Relaxed structures: Au3Pt on amorphous HfO2

The learned potential PET-MAD made the oxide and the electrode by melting and quenching. DFT then relaxed the atoms toward forces of 0.1 eV/Å.

A periodic stack of oxide and electrode (Au56Hf42O84Pt18), relaxed in r2SCAN:
200
Lattice="10.5 0 0 0 10.5 0 0 0 27.5493" pbc="T T T"
Hf 6.049 3.883 0.097
Hf 1.227 1.313 0.257
O 7.945 5.152 0.561
Hf 10.47 8.493 0.603
Hf 7.878 1.089 0.783
O 9.782 1.974 0.782
O 5.912 2.012 1.152
O 1.343 9.978 1.163
O 0.043 4.574 1.345
O 9.113 9.814 1.34
O 1.551 7.551 1.578
O 6.936 7.236 1.722
O 4.065 9.532 1.805
O 2.481 5.216 1.881
O 5.77 4.602 2.026
O 6.786 10.094 1.951
O 9.638 7.288 2.071
O 1.438 2.17 2.188
O 7.971 3.013 2.272
Hf 7.605 5.384 2.598
Hf 9.979 3.043 2.674
Hf 0.84 5.954 2.742
Hf 8.117 8.595 2.775
Hf 2.352 8.998 2.796
Hf 5.736 2.866 3.101
O 4.165 1.365 3.178
Hf 5.367 10.232 3.333
O 9.465 4.936 3.556
O 1.597 0.044 3.886
Hf 2.436 2.183 3.884
O 1.223 3.935 4.112
O 7.896 6.806 4.083
O 1.52 7.479 4.136
O 6.574 1.333 4.163
O 9.506 1.775 4.164
O 3.985 8.952 4.237
O 9.181 9.368 4.341
O 4.132 3.498 4.399
O 7.058 4.175 4.442
O 6.592 8.978 4.492
Hf 0.008 0.3 5.134
Hf 8.617 5.553 5.471
Hf 7.746 2.277 5.566
O 1.35 1.886 5.671
O 5.329 6.117 5.757
Hf 4.886 8.026 5.797
O 0.159 5.808 5.861
O 9.211 3.64 6.109
Hf 4.739 4.275 6.136
Hf 1.221 7.541 6.138
Hf 7.994 9.109 6.083
Hf 0.828 3.827 6.153
O 8.579 0.553 6.302
O 0.277 9.219 6.39
O 6.1 2.863 6.52
O 3.101 7.794 6.594
O 2.734 4.361 6.666
O 8.443 7.208 6.697
O 6.109 9.172 6.94
Pt 2.121 4.41 8.798
Pt 8.666 6.794 8.821
Au 0.712 1.815 8.861
Au 9.979 4.284 8.984
Au 0.805 6.839 8.996
Au 5.969 1.703 9.098
Au 3.327 1.935 9.095
Au 4.77 4.343 9.108
Pt 7.371 4.266 9.111
Au 6.065 6.751 9.051
Au 3.432 6.982 9.06
Pt 5.946 9.411 9.064
Au 8.602 9.526 9.116
Au 0.737 9.594 9.106
Au 8.602 1.765 9.235
Au 3.37 9.739 9.184
Pt 1.186 4.676 11.301
Au 8.639 5.58 11.328
Au 7.151 0.432 11.444
Au 7.665 8.154 11.423
Au 9.972 0.004 11.549
Pt 4.956 8.907 11.499
Au 4.389 1.105 11.562
Au 1.648 1.919 11.581
Au 6.503 3.357 11.574
Pt 3.703 3.897 11.631
Au 0.074 7.65 11.559
Pt 2.186 9.638 11.65
Au 5.477 6.117 11.678
Pt 2.791 6.902 11.668
Au 9.451 2.956 11.763
Au 7.025 4.976 13.844
Au 1.107 6.109 13.798
Au 5.596 0.02 13.923
Au 7.697 2.186 13.882
Au 4.854 2.819 13.924
Pt 2.018 3.445 13.905
Au 8.932 7.04 13.881
Au 6.216 7.766 13.936
Au 3.43 8.41 13.923
Au 8.409 9.882 13.906
Au 2.787 0.701 13.982
Au 10.482 1.504 13.982
Au 3.942 5.572 13.977
Au 0.643 9.111 13.957
Au 8.572 5.338 16.144
Au 0.808 4.612 16.162
Au 5.717 6.068 16.232
Au 0.047 7.505 16.191
Au 7.223 0.409 16.273
Pt 4.387 1.195 16.284
Pt 1.611 1.864 16.283
Au 9.317 2.508 16.272
Au 6.444 3.247 16.26
Au 3.583 3.92 16.297
Au 2.875 6.848 16.266
Au 5.095 8.947 16.29
Pt 2.249 9.651 16.252
Pt 10.002 10.256 16.279
Au 7.522 7.074 18.112
Au 8.158 3.739 18.5
Au 10.17 6.015 18.526
Pt 9.524 8.877 18.541
Pt 1.049 0.33 18.572
Pt 3.043 2.319 18.647
Au 5.11 4.415 18.61
Au 4.562 7.357 18.589
Au 1.739 8.08 18.603
Pt 6.611 9.543 18.612
Au 3.811 10.119 18.633
Au 8.75 0.959 18.709
Au 5.872 1.696 18.672
Au 0.403 3.096 18.673
Au 2.423 5.243 18.657
O 7.026 5.127 20.231
O 2.774 2.078 20.784
O 0.278 6.261 21.018
Hf 7.012 6.965 21.079
Hf 1.854 0.283 21.332
O 5.072 7.219 21.274
O 8.657 8.19 21.381
O 7.481 1.554 21.502
O 9.33 3.789 21.471
O 2.142 8.706 21.487
O 10.356 10.159 21.547
Hf 7.388 3.656 21.635
O 5.3 3.03 21.739
Hf 0.189 8.091 21.726
O 6.407 9.598 21.74
O 3.926 10.429 21.66
Hf 0.486 4.585 22.033
Hf 5.625 0.966 22.237
O 2.627 4.942 22.21
Hf 4.147 8.551 22.332
Hf 8.356 10.198 22.311
Hf 3.375 3.084 22.403
O 1.203 2.679 22.679
O 7.25 5.815 22.673
O 1.699 0.172 23.453
O 9.267 1.099 23.688
O 4.219 1.669 23.667
O 7.487 3.513 23.652
O 0.299 8.072 23.736
O 0.526 5.459 23.846
O 6.798 0.661 23.872
O 2.942 7.688 23.931
O 8.335 9.079 23.964
O 4.716 5.806 24.117
O 5.101 8.94 24.104
Hf 2.621 5.562 24.185
Hf 0.475 1.708 24.296
Hf 6.651 5.243 24.521
O 2.905 3.605 24.578
Hf 1.693 9.2 24.885
Hf 7.837 2.078 25.051
O 6.724 7.308 25.135
Hf 6.845 9.498 25.153
Hf 9.969 6.832 25.275
O 9.719 2.904 25.374
O 5.912 3.315 25.507
Hf 4.583 7.407 25.503
Hf 4.175 2.288 25.642
O 8.447 5.432 25.617
O 0.879 0.438 25.904
O 5.369 0.631 26.048
O 3.002 6.14 26.144
O 3.287 8.999 26.194
O 0.725 8.164 26.259
O 7.905 0.359 26.429
O 0.389 5.607 26.559
O 5.719 5.704 26.658
O 8.889 7.859 26.794
O 5.776 8.582 26.946
O 7.779 2.858 27.021
O 1.232 3.187 26.988
Hf 9.62 4.059 27.077
O 3.161 1.197 27.171
O 4.005 3.697 27.275
Hf 7.205 6.937 27.279
Hf 4.37 10.088 27.417
Hf 2.299 4.807 27.537

A periodic stack of oxide and electrode (Au56Hf42O84Pt18), relaxed in r2SCAN:
200
Lattice="10.5 0 0 0 10.5 0 0 0 27.5373" pbc="T T T"
O 5.55 5.104 0.11
O 8.95 0.376 0.174
O 6.221 1.152 0.165
O 3.053 3.986 0.213
Hf 2.115 2.141 0.309
O 0.871 6.069 0.436
O 7.719 3.641 0.708
Hf 4.674 0.04 0.762
Hf 5.738 3.055 0.817
Hf 5.102 7.165 0.793
O 0.736 8.636 1.011
O 3.537 8.809 0.996
O 6.184 9.019 1.137
O 9.052 5.664 1.325
O 3.276 6.414 1.268
O 8.812 8.426 1.437
O 3.984 1.923 1.506
O 1.418 0.706 1.593
Hf 9.733 3.781 1.717
Hf 9.952 10.201 1.757
O 1.318 3.259 1.992
O 6.634 6.443 1.987
Hf 10.297 7.053 2.118
O 4.866 4.311 2.344
Hf 2.894 4.685 2.283
O 9.644 1.833 2.407
O 6.397 2.397 2.774
O 4.728 10.444 2.813
Hf 7.222 8.406 2.86
O 8.074 10.328 2.865
O 0.222 5.186 3.223
Hf 3.224 9.009 3.194
O 1.582 7.605 3.272
O 4.857 7.907 3.411
Hf 1.29 1.663 3.46
Hf 6.477 4.738 3.55
O 8.373 3.828 3.692
O 8.845 7.36 3.724
O 0.24 10.243 3.719
Hf 8.044 1.577 3.831
Hf 4.696 1.775 3.852
O 2.912 3.021 3.87
O 3.17 5.565 4.085
O 2.815 0.39 4.232
O 0.081 2.463 4.815
O 6.527 6.245 4.833
O 6.926 8.779 4.821
O 5.296 3.799 4.862
O 6.31 1.127 4.978
Hf 10.143 4.363 4.986
Hf 1.872 6.816 5.155
O 3.051 8.465 5.259
O 8.688 0.624 5.521
Hf 5.069 7.635 5.555
O 0.113 7.667 5.638
Hf 10.249 9.726 5.604
Hf 3.471 4.123 5.657
Hf 8.282 7.159 5.733
O 1.419 4.859 5.825
O 3.738 2.022 6.006
O 8.917 5.337 6.157
O 4.958 9.678 6.193
Hf 3.2 0.151 6.319
Hf 7.004 10.158 6.346
O 3.819 6.127 6.438
O 1.236 10.434 6.572
O 8.703 8.928 6.678
O 6.507 7.719 7.002
Au 4.476 3.35 8.726
Pt 3.817 6.091 8.743
Au 5.216 0.45 8.845
Au 7.254 2.556 8.782
Au 1.696 3.971 8.802
Au 1.029 6.802 8.849
Au 9.352 4.694 8.89
Au 3.152 8.833 8.919
Au 2.457 1.172 8.999
Au 10.049 1.896 8.967
Pt 6.537 5.271 9.012
Pt 5.91 7.956 8.995
Au 8.713 7.498 9.099
Au 0.268 9.614 9.07
Pt 7.891 10.317 9.052
Au 5.65 2.053 11.244
Pt 4.974 4.861 11.203
Au 2.26 5.602 11.195
Pt 4.322 7.58 11.225
Au 8.484 1.31 11.348
Au 2.912 2.767 11.306
Au 0.137 3.537 11.285
Au 7.768 4.101 11.263
Au 9.965 6.307 11.312
Au 6.339 9.683 11.293
Pt 0.75 0.72 11.36
Au 7.08 6.893 11.36
Au 1.526 8.463 11.427
Pt 9.262 9.113 11.391
Au 3.532 10.417 11.376
Pt 9.79 0.074 13.65
Au 6.816 0.82 13.612
Au 1.249 2.193 13.615
Au 8.979 2.928 13.604
Au 6.074 3.644 13.588
Au 3.295 4.375 13.62
Pt 0.59 5.18 13.615
Au 8.29 5.72 13.64
Pt 5.343 6.37 13.564
Pt 2.643 7.143 13.566
Au 7.613 8.524 13.625
Au 4.673 9.116 13.604
Au 4.027 1.46 13.666
Pt 10.375 7.887 13.661
Au 1.527 8.323 15.847
Au 0.824 0.606 15.913
Au 8.536 1.26 15.92
Pt 5.698 2.007 15.946
Au 0.087 3.497 15.895
Pt 4.963 4.816 15.924
Pt 2.152 5.512 15.923
Pt 9.914 6.255 15.916
Au 7.054 6.876 15.946
Au 4.266 7.535 15.929
Pt 9.252 8.993 15.914
Au 6.397 9.702 15.941
Au 2.889 2.728 15.964
Au 7.732 4.072 15.95
Au 3.603 10.396 15.966
Au 7.297 2.41 18.331
Au 4.497 3.146 18.282
Au 9.361 4.614 18.265
Au 6.491 5.249 18.333
Au 3.724 5.952 18.306
Au 1.007 6.703 18.305
Au 8.72 7.398 18.256
Au 3.076 8.758 18.346
Au 0.304 9.482 18.303
Au 8.048 10.144 18.323
Au 5.224 0.386 18.387
Au 2.358 1.062 18.385
Au 10.077 1.855 18.439
Au 1.657 3.917 18.353
Au 5.861 8.102 18.355
O 1.982 1.209 20.718
O 6.381 4.961 20.772
O 9.439 6.472 20.766
O 6.685 8.243 21.157
Hf 0.531 2.453 21.338
Hf 7.504 6.517 21.374
O 4.693 10.399 21.496
O 0.967 4.36 21.606
O 9.227 2.098 21.889
O 3.822 3.17 22.136
Hf 3.312 1.056 22.199
Hf 0.132 6.175 22.351
Hf 5.505 4.32 22.453
Hf 6.064 9.457 22.592
O 8.143 10.07 22.64
O 2.2 6.258 22.853
O 6.202 6.135 23.029
O 1.512 2.221 23.124
O 8.7 6.331 23.125
O 7.082 3.426 23.208
O 2.285 9.941 23.222
Hf 2.31 4.173 23.347
O 0.319 8.019 23.343
Hf 8.136 1.473 23.415
O 6.152 0.887 23.525
O 4.473 8.234 23.676
O 0.133 4.901 24.047
Hf 2.397 7.99 23.952
O 4.207 4.854 24.074
Hf 9.184 9.011 24.077
O 7.099 8.476 24.248
O 3.784 1.292 24.282
Hf 8.3 4.755 24.342
O 9.937 0.399 24.459
O 8.931 2.895 24.845
Hf 5.789 7.146 24.858
Hf 2.148 0.435 25.024
O 2.21 3.911 25.393
O 6.702 5.307 25.419
O 7.623 0.708 25.543
Hf 5.481 1.094 25.483
O 1.682 6.674 25.599
O 2.224 9.075 25.749
O 9.041 8.717 25.988
Hf 4.126 4.658 26.106
Hf 0.603 5.048 26.133
O 9.113 5.443 26.113
Hf 9.507 1.554 26.185
O 5.251 2.997 26.231
O 4.233 6.826 26.324
O 5.476 9.725 26.257
O 0.969 1.264 26.389
O 3.438 0.883 26.765
O 6.758 7.421 26.855
Hf 7.486 9.49 26.957
O 10.438 3.301 27.341
Hf 2.093 7.66 27.408
Hf 7.58 5.607 27.461

A periodic stack of oxide and electrode (Au56Hf42O84Pt18), relaxed in r2SCAN:
200
Lattice="10.5 0 0 0 10.5 0 0 0 27.3571" pbc="T T T"
O 4.752 9.576 0.042
O 0.767 9.292 0.074
O 5.419 4.026 0.151
O 7.697 5.728 0.481
Hf 1.272 0.649 0.561
O 9.549 0.787 0.636
Hf 4.408 5.844 0.576
O 3.009 7.528 0.608
O 9.35 7.71 0.652
O 7.4 9.454 0.666
Hf 8.059 3.871 0.914
Hf 0.92 7.505 1.119
Hf 3.942 2.912 1.25
O 5.62 1.524 1.263
Hf 7.436 7.588 1.407
O 5.424 7.32 1.588
O 1.955 3.43 1.692
O 9.938 3.562 1.745
O 2.482 9.873 1.919
Hf 4.244 8.982 1.987
O 4.163 4.803 2.282
O 0.895 1.036 2.504
O 0.717 6.003 2.513
O 7.712 2.746 2.603
Hf 9.407 1.397 2.657
O 0.218 8.489 2.813
O 7.844 0.307 3.213
O 4.22 2.393 3.162
O 7.495 5.465 3.246
O 7.511 8.129 3.241
Hf 6.114 1.537 3.267
O 5.111 10.199 3.285
Hf 0.873 4.078 3.414
Hf 1.423 9.882 3.725
O 3.488 8.369 3.876
Hf 10.356 7.043 4.248
O 9.855 2.648 4.269
Hf 4.028 4.185 4.288
O 10.078 0.087 4.432
O 2.318 5.426 4.483
O 2.178 3.014 4.597
O 6.132 3.244 4.576
Hf 8.186 4.055 4.567
O 9.999 5.094 4.616
Hf 6.803 6.705 4.734
O 4.842 6.046 4.88
Hf 7.926 9.561 4.868
O 2.707 0.263 5.004
O 6.327 0.701 5.234
O 8.793 7.715 5.244
O 1.252 8.037 5.183
Hf 3.089 7.1 5.334
Hf 4.62 9.866 5.385
O 6.22 8.579 5.48
O 7.491 5.327 5.91
Hf 9.662 1.398 6.04
Hf 2.694 1.924 6.199
O 8.072 2.662 6.204
O 4.218 3.37 6.19
Hf 5.989 2.332 6.47
O 8.6 10.367 6.546
O 3.699 8.493 6.643
O 4.435 0.908 6.737
O 0.884 1.635 6.897
Au 0.469 8.079 8.459
Pt 3.265 8.111 8.7
Au 7.981 5.332 8.772
Au 0.24 5.382 8.838
Au 8.232 8.014 8.837
Pt 7.821 2.662 8.863
Au 2.952 5.459 8.873
Au 5.404 3.973 8.971
Au 0.046 2.641 9.111
Au 2.792 2.779 9.127
Au 5.7 9.196 9.143
Au 5.426 1.295 9.21
Pt 5.543 6.558 9.325
Au 8.043 0.091 9.606
Au 2.995 0.056 9.823
Au 0.281 10.448 9.769
Au 1.535 7.535 10.929
Pt 9.372 6.873 10.996
Au 9.353 4.178 11.127
Pt 4.181 7.873 11.254
Au 6.831 2.415 11.403
Pt 6.82 8.048 11.435
Au 4.142 2.11 11.537
Au 4.193 4.943 11.466
Au 6.881 5.321 11.481
Pt 9.376 1.567 11.629
Pt 1.473 2.044 11.555
Au 1.471 4.829 11.566
Au 9.207 9.361 12.07
Au 1.343 9.919 12.409
Au 6.711 10.433 12.805
Au 3.997 10.132 12.873
Au 3.035 6.608 13.435
Au 0.282 6.915 13.369
Pt 0.148 3.297 13.573
Au 7.918 3.68 13.59
Au 2.885 3.055 13.744
Au 8.014 6.976 13.666
Au 5.55 2.224 13.935
Au 5.395 7.968 13.949
Au 5.494 5.116 13.98
Au 8.821 1.117 14.271
Au 1.165 1.002 14.725
Au 10.023 9.188 14.906
Au 2.352 9.023 14.991
Pt 9.502 5.153 15.149
Pt 1.649 4.938 15.181
Pt 7.303 9.358 15.355
Au 3.787 0.889 15.721
Au 4.099 3.851 16.093
Au 6.489 1.27 16.338
Au 7.213 4.084 16.276
Pt 3.18 6.796 16.308
Pt 0.567 7.098 16.295
Au 10.454 2.895 16.392
Pt 5.757 6.467 16.366
Au 8.347 7.14 16.511
Pt 4.861 8.945 16.573
Au 9.034 0.419 16.93
Au 1.508 4.367 18.22
Au 2.705 9.849 18.15
Au 3.312 2.18 18.268
Au 10.488 9.015 18.265
Au 4.314 5.251 18.471
Au 0.571 1.464 18.623
Au 6.055 3.011 18.588
Pt 2.11 7.129 18.643
Au 7.541 8.761 18.633
Au 5.402 0.215 18.739
Au 8.895 3.599 18.652
Au 9.849 6.181 18.694
Au 7.06 5.856 18.826
Pt 4.861 8.013 19.042
Au 8.092 1.01 19.339
O 1.275 0.366 20.576
O 1.592 7.164 20.701
O 3.777 4.857 20.842
Hf 1.906 5.129 20.933
O 4.189 1.777 20.975
O 9.222 8.492 21.11
Hf 0.802 8.991 21.238
O 4.838 7.769 21.275
O 1.434 3.175 21.495
Hf 5.355 5.771 21.594
O 7.88 1.373 21.654
Hf 2.456 1.383 21.833
O 6.329 3.843 21.784
Hf 5.89 1.779 22.128
O 9.676 4.841 22.197
Hf 8.309 9.932 22.224
O 6.149 10.183 22.154
O 7.185 6.114 22.515
O 2.441 9.597 22.463
Hf 9.2 6.877 22.554
Hf 4.478 9.251 22.612
O 10.239 10.123 22.845
O 0.458 7.712 22.944
O 1.994 5.25 22.957
Hf 7.835 4.158 23.2
O 4.134 0.905 23.311
Hf 0.627 3.687 23.385
O 4.651 5.997 23.428
O 7.846 8.341 23.41
O 1.736 1.962 23.733
O 6.699 2.499 23.894
O 9.353 2.909 24.102
O 8.932 5.899 24.334
O 5.04 8.596 24.4
Hf 0.832 9.136 24.411
Hf 6.489 6.991 24.476
Hf 2.998 5.476 24.764
O 3.955 3.522 24.908
O 6.756 4.91 24.852
O 2.298 7.417 25.026
Hf 3.21 1.51 25.107
O 1.255 4.39 25.163
O 2.596 10.039 25.344
O 10.342 0.148 25.442
O 9.996 8.066 25.454
Hf 5.833 3.283 25.58
O 5.154 1.325 25.744
O 7.898 0.25 25.782
Hf 9.284 1.884 25.854
O 4.735 6.574 25.986
Hf 3.714 8.43 26.024
O 7.473 7.571 26.101
Hf 9.132 6.258 26.282
O 0.681 2.217 26.625
O 9.357 4.102 26.645
Hf 9.172 9.423 26.748
O 7.444 2.463 26.851
O 2.902 4.83 27.047
Hf 6.323 0.427 27.101
O 0.496 6.079 27.129
O 3.024 1.603 27.289
Hf 0.96 4.103 27.33

A periodic stack of oxide and electrode (Au56Hf42O84Pt18), relaxed in r2SCAN:
200
Lattice="10.5 0 0 0 10.5 0 0 0 27.5021" pbc="T T T"
Hf 6.321 6.45 0.249
Hf 9.245 9.049 0.196
O 2.635 10.497 0.57
O 0.125 7.554 0.673
O 5.177 10.444 0.828
O 2.119 4.931 0.898
O 7.606 8.16 0.912
O 2.704 7.629 1.125
O 7.812 0.434 1.17
O 4.667 5.332 1.403
O 7.709 5.279 1.371
O 5.156 7.943 1.401
O 5.858 2.621 1.514
O 10.199 4.527 1.524
O 3.308 2.754 1.629
O 0.607 1.915 1.672
O 10.288 9.791 1.814
Hf 3.56 0.64 2.319
Hf 6.516 9.446 2.252
Hf 1.429 3.685 2.359
Hf 9.284 1.091 2.534
Hf 0.944 8.114 2.537
Hf 4.888 3.698 2.847
O 8.442 2.86 2.869
Hf 4.226 6.871 2.867
O 2.416 9.62 3.039
Hf 8.85 4.876 3.097
O 9.942 6.763 3.221
O 2.189 6.605 3.364
O 5.058 10.378 3.404
O 8.017 10.196 3.567
O 5.571 5.419 3.671
O 6.005 8.074 3.732
O 2.974 4.174 3.79
O 2.748 1.531 3.966
O 0.098 3.867 4.024
O 10.191 0.976 4.463
O 0.455 8.802 4.477
O 5.283 2.742 4.597
O 8.144 5.806 4.834
O 4.032 7.132 4.949
Hf 1.759 10.347 4.869
Hf 9.674 7.242 5.192
Hf 2.413 5.777 5.253
Hf 5.17 9.073 5.335
Hf 8.445 0.01 5.467
Hf 3.255 2.819 5.626
Hf 5.892 5.851 5.641
Hf 0.013 2.709 5.732
O 3.346 9.7 5.783
O 6.48 0.163 5.877
O 0.75 6.509 6.047
O 8.491 2.046 6.06
O 1.638 3.969 6.086
O 4.069 4.839 6.104
O 1.556 1.497 6.151
O 8.803 8.748 6.154
Hf 6.393 2.362 6.277
O 6.009 7.645 6.54
O 6.656 4.282 6.629
O 4.525 2.107 7.008
Au 10.276 0.957 8.847
Au 9.672 3.711 8.828
Au 1.174 5.841 8.945
Au 6.205 7.253 8.881
Au 0.501 8.699 8.94
Au 1.87 2.949 9.016
Au 6.865 4.457 9.022
Au 3.973 5.149 8.963
Au 8.979 6.547 8.976
Au 3.292 7.947 8.951
Au 8.242 9.427 9.008
Au 2.572 0.179 9.082
Au 7.444 1.682 9.068
Pt 4.579 2.333 9.102
Au 5.357 10.074 9.065
Pt 5.183 3.975 11.313
Au 2.39 4.635 11.328
Pt 7.338 6.113 11.298
Au 4.551 6.792 11.29
Au 1.703 7.48 11.3
Pt 9.446 8.207 11.32
Au 6.657 8.898 11.327
Au 5.897 1.241 11.434
Pt 3.107 1.847 11.42
Au 0.222 2.617 11.38
Pt 7.99 3.399 11.391
Pt 10.053 5.414 11.362
Pt 3.831 9.562 11.407
Au 8.711 0.493 11.513
Au 0.939 10.295 11.478
Pt 8.525 5.057 13.59
Au 5.724 5.704 13.605
Au 2.944 6.318 13.649
Au 0.198 7.156 13.616
Au 7.919 7.828 13.572
Pt 5.101 8.499 13.626
Au 4.25 0.699 13.733
Au 1.364 1.475 13.699
Au 9.061 2.202 13.733
Au 6.322 2.925 13.701
Au 3.554 3.498 13.676
Au 0.784 4.293 13.673
Au 2.244 9.126 13.671
Au 7.087 0.075 13.864
Au 8.873 9.4 15.687
Pt 9.635 4.002 15.899
Au 6.923 4.75 15.933
Pt 9.199 6.651 15.868
Au 3.675 7.997 15.892
Au 2.357 0.329 15.97
Au 4.146 5.185 16.024
Pt 1.381 5.737 16.036
Au 6.461 7.552 15.958
Pt 0.92 8.415 16.025
Au 7.422 1.894 16.116
Au 4.613 2.41 16.07
Pt 1.859 3.107 16.081
Au 10.202 1.286 16.176
Au 5.442 10.194 16.206
Pt 2.805 6.771 18.13
Au 10.417 9.677 18.246
Pt 8.096 3.957 18.25
Au 0.096 6.824 18.328
Au 2.679 9.412 18.317
Au 3.031 1.555 18.385
Au 0.257 3.938 18.388
Au 7.872 6.635 18.364
Au 7.733 9.343 18.364
Au 2.957 4.174 18.494
Au 8.576 1.365 18.603
Au 5.802 2.496 18.629
Au 5.273 7.748 18.633
Au 5.513 5.114 18.755
Pt 5.306 10.399 18.85
O 0.787 6.984 20.681
O 1.814 1.55 20.988
O 3.255 9.168 21.031
O 5.486 0.076 21.098
O 4.548 2.567 21.363
Hf 5.192 8.503 21.414
O 7.278 8.506 21.429
O 9.019 5.422 21.497
Hf 1.346 8.681 21.478
O 10.421 10.109 21.481
Hf 3.502 0.814 21.563
O 0.101 3.396 21.671
O 6.757 3.636 21.736
O 2.758 4.991 21.838
Hf 0.807 5.322 21.828
O 5.628 6.461 21.771
O 8.408 1.493 21.868
Hf 4.688 4.525 21.879
Hf 7.64 6.674 22.244
Hf 6.329 1.66 22.338
Hf 8.654 3.599 22.425
Hf 0.557 1.512 22.538
Hf 8.69 9.754 22.473
O 2.151 0.016 22.996
O 9.329 7.797 22.963
O 1.723 7.848 23.196
O 4.538 1.2 23.411
O 4.601 8.703 23.406
O 6.946 10.343 23.353
O 5.02 4.304 23.802
O 7.908 5.113 23.796
O 0.3 5.394 23.79
O 9.697 0.257 23.944
O 1.95 2.553 23.895
O 9.842 2.812 24.012
O 7.237 2.488 24.12
O 7.208 7.572 24.202
Hf 2.732 9.064 24.368
Hf 9.17 6.693 24.815
Hf 6.131 9.183 24.838
Hf 3.42 1.508 25.032
Hf 0.96 3.889 25.111
Hf 6.515 4.2 25.066
Hf 8.832 1.469 25.294
O 1.884 0.224 25.535
O 4.299 10.057 25.606
O 2.519 5.078 25.929
O 9.49 8.222 25.9
O 7.174 0.2 25.971
O 2.552 7.968 26.088
O 4.857 2.407 26.277
O 10.376 5.502 26.293
O 7.796 5.741 26.292
O 5.552 7.934 26.449
O 2.296 2.628 26.508
O 10.237 2.848 26.479
O 5.357 5.025 26.558
O 7.65 2.965 26.669
O 9.828 0.345 26.789
Hf 1.585 6.524 27.207
Hf 1.117 1.107 27.261
Hf 3.703 4.045 27.299
Hf 9.005 4.419 27.42
Hf 3.936 8.894 27.423
Hf 6.362 1.462 27.494
